Computed properties of TlInZrBr6 (R3)

This crystal was built from Tl2ZrBr6 (R-3; itself a constructed crystal) by replacing 50% of the Tl by In in an ordered pattern.

Method
The geometry is from r2SCAN+rVV10 (VASP, 450 eV cutoff) under symmetry constraints. Single-point runs followed with the hybrid HSE06 (VASP) and TASK (GPAW). Values from rev-vdW-DF2 (VASP) follow a separate relaxation.

Computing times, on virtual CPUs of a shared AMD EPYC server
Method | k-points | One run
r2SCAN+rVV10 (VASP) | 4×4×4 | not given
rev-vdW-DF2 (VASP) | 4×4×4 | not given
r2SCAN (GPAW) | 4×4×4 | 6.9 min on 2 CPUs
TASK (GPAW) | 4×4×4 | 4.2 min on 2 CPUs
HSE06 (VASP) | 2×2×2 | not given
DD-r2SCANH (VASP) | 2×2×2 | not given
HSE06+BSE (VASP) | 4×4×4 | not given
One run is the wall time to compute the 9-atom cell from scratch, at fixed geometry with those k-points, plus any analysis of its bands, orbitals and charges, which differs between methods. One run of DD-r2SCANH (VASP) leaves out the run for its permittivity. The time of a method with +BSE in its name includes its semilocal bands and screening, but not the run whose gap it borrows.

Spin-orbit coupling is left out of the properties listed below, though the crystal holds Tl. The formation energy's elemental references include the Br2 molecule. TASK is a meta-GGA for band gaps, whose exchange depends strongly on the kinetic energy density, with LDA correlation.

Properties
Property | r2SCAN+rVV10 | HSE06 | rev-vdW-DF2 | TASK
Band gap (eV) | 2.49 | 3.10 | 2.27 | 3.06
Formation energy (eV/atom) | −1.509 | n/a | −1.401 | n/a
Volume per atom (Å³) | 31.88 | n/a | 32.16 | n/a
Harmonic-mean electron mass (m_e) | 1.840 | n/a | 1.600 | 1.864
Harmonic-mean hole mass (m_e) | 2.10 | n/a | 1.99 | 3.02

In r2SCAN+rVV10 the gap is indirect; the valence edge is mainly Br p and In s; the conduction edge is mainly Zr d. Excitons were added by the Bethe-Salpeter equation (HSE06+BSE, in VASP), on r2SCAN bands moved rigidly to the gap of HSE06. In tests, such excitons' binding energies lay 10 to 90% above those of published calculations. The ions are held still. In a polar crystal their screening weakens the real binding, at times severalfold if it is well under 1 eV. HSE06's gap is often 1 to 3 eV too narrow in a wide-gap crystal, and about 1 eV in a thin film, which puts the excitons too low by as much, and an index up to 15% too high. In HSE06+BSE, the lowest direct exciton's binding energy is 0.77 eV and the lowest bright exciton's energy is 2.56 eV. The binding energy counts from the smallest direct gap, and that exciton is dark or weak.

Stability
At 0 K, rev-vdW-DF2 finds almost no stiffness against one strain, though local-orbital optB88-vdW in the program SIESTA finds no imaginary vibration at the zone centre.

Structure
{"space_group": "R3 (No. 146, hexagonal axes)", "abc_angstrom": [7.484, 7.484, 17.744], "angles": [90, 90, 120], "sites": [["Br", "9b", 0.4461, 0.0061, 0.2511], ["Br", "9b", 0.2233, 0.326, 0.0862], ["Zr", "3a", 0, 0, 0.0024], ["In", "3a", 0, 0, 0.7273], ["Tl", "3a", 0, 0, 0.2584]]}

Zr has 6 Br at 2.62 to 2.63 Å; In has 6 Br at 3.32 to 3.38 Å.